Relaxed surfaces of ZnAl2O4 (Fd-3m)

Miller indices refer to the conventional cell with roughly a = 8.1 Å. A slab's termination, or an adsorbate's site, needn't be the most stable one. Unless it was free, the lattice is the bulk crystal's, which may come from another functional.

A (100) slab with H added as an adsorbate (Al16HO32Zn8, net moment 1 μB), relaxed in r2SCAN with the first 29 atoms held:
57
Lattice="8.0792 0 0 0 8.0792 0 0 0 22.0192" pbc="T T F"
Zn 7.069 1.01 6.248
O 2.14 0.207 6.603
O 3.92 1.813 6.603
O 0.203 2.223 6.623
O 6.266 4.16 6.603
O 7.872 5.939 6.603
O 5.856 7.876 6.623
Al 2.126 2.038 6.838
O 1.869 3.889 6.844
Al 0.018 4.146 6.838
Al 6.042 5.953 6.838
O 4.19 6.21 6.844
Al 3.934 8.061 6.838
Zn 5.034 3.045 7.55
Zn 1.025 7.054 7.55
O 1.877 2.133 8.685
O 0.113 3.896 8.685
Al 2.035 4.055 8.685
Al 4.024 6.044 8.685
O 5.946 6.203 8.685
O 4.183 7.966 8.685
O 7.948 0.131 8.82
O 6.19 1.889 8.82
O 3.932 4.148 8.815
O 2.128 5.951 8.815
Al 0.012 2.032 8.863
Al 6.047 8.067 8.863
Zn 3.03 1.01 9.76
Zn 7.069 5.05 9.76
O 3.924 5.952 10.636
O 6.169 0.119 10.71
O 7.97 1.901 10.722
O 2.133 4.146 10.655
Al 4.023 4.053 10.705
Al 2.026 6.037 10.715
Al 8.072 0.007 10.817
Al 6.075 2.019 10.835
O 4.165 2.133 10.833
O 5.923 3.921 10.825
O 0.133 6.185 10.819
O 1.926 7.945 10.846
Zn 5.124 6.957 11.799
Zn 1.035 3.025 11.972
Al 1.943 0.031 12.669
Al 4.032 2.084 12.653
O 5.856 2.219 12.726
O 4.122 3.96 12.683
Al 6.13 4.057 12.665
Al 8.021 6.041 12.661
O 1.919 6.2 12.722
O 0.142 7.894 12.694
O 2.259 1.804 12.902
O 7.945 4.228 12.893
O 6.198 5.873 12.925
O 3.95 0.091 13.006
Zn 3.033 5.071 13.867
H 4.304 7.892 13.861

A (100) slab with H added as an adsorbate (Al16HO32Zn8, net moment 1 μB), relaxed in r2SCAN with the first 29 atoms held:
57
Lattice="8.0792 0 0 0 8.0792 0 0 0 22.0192" pbc="T T F"
Zn 7.069 1.01 6.248
O 2.14 0.207 6.603
O 3.92 1.813 6.603
O 0.203 2.223 6.623
O 6.266 4.16 6.603
O 7.872 5.939 6.603
O 5.856 7.876 6.623
Al 2.126 2.038 6.838
O 1.869 3.889 6.844
Al 0.018 4.146 6.838
Al 6.042 5.953 6.838
O 4.19 6.21 6.844
Al 3.934 8.061 6.838
Zn 5.034 3.045 7.55
Zn 1.025 7.054 7.55
O 1.877 2.133 8.685
O 0.113 3.896 8.685
Al 2.035 4.055 8.685
Al 4.024 6.044 8.685
O 5.946 6.203 8.685
O 4.183 7.966 8.685
O 7.948 0.131 8.82
O 6.19 1.889 8.82
O 3.932 4.148 8.815
O 2.128 5.951 8.815
Al 0.012 2.032 8.863
Al 6.047 8.067 8.863
Zn 3.03 1.01 9.76
Zn 7.069 5.05 9.76
O 6.194 0.101 10.71
O 7.978 1.885 10.71
Al 4.03 4.049 10.724
O 2.129 4.156 10.657
O 3.923 5.95 10.657
Al 2.039 6.04 10.714
Al 0.002 8.077 10.724
Al 6.069 2.011 10.814
O 4.167 2.144 10.82
O 5.935 3.912 10.82
O 0.13 6.2 10.842
O 1.879 7.949 10.842
Zn 1.065 3.009 11.941
Zn 5.07 7.014 11.941
Al 2.145 0.046 12.653
Al 4.055 1.957 12.662
O 5.916 2.164 12.701
O 4.165 3.915 12.704
Al 6.122 4.024 12.662
Al 8.034 5.934 12.652
O 1.844 6.236 12.739
O 0.12 7.959 12.74
O 3.92 0.132 12.884
O 2.226 1.833 12.915
O 7.947 4.159 12.884
O 6.246 5.853 12.915
H 7.571 0.508 13.138
Zn 3.037 5.043 13.861
